Relaxed structures from a DFT study of gaseous Cu(NH2); name: amidocopper

They can include metastable forms and fragments. An ion may have rearranged or come apart. Learned potentials proposed many of the starting structures.

The neutral form of Cu(NH2) (1 Cu, 2 H and 1 N atoms, singlet), relaxed in ωB97X-D3(BJ):
4
pbc="F F F"
Cu -0.661 0.498 -1.327
N -0.131 0.035 0.364
H 0.784 0.439 0.553
H 0.008 -0.972 0.41

The cation of Cu(NH2) (1 Cu, 2 H and 1 N atoms, charge +1, doublet), relaxed in ωB97X-D3(BJ):
4
pbc="F F F"
Cu -0.792 0.563 -1.395
N 0.081 -0.057 0.141
H 0.746 0.479 0.701
H -0.035 -0.984 0.554

The anion of Cu(NH2) (1 Cu, 2 H and 1 N atoms, charge -1, doublet), relaxed in ωB97X-D3(BJ):
4
pbc="F F F"
Cu 1.411 0.604 -0.534
N -0.339 -0.061 -0.189
H -0.292 -1.016 0.164
H -0.78 0.473 0.559
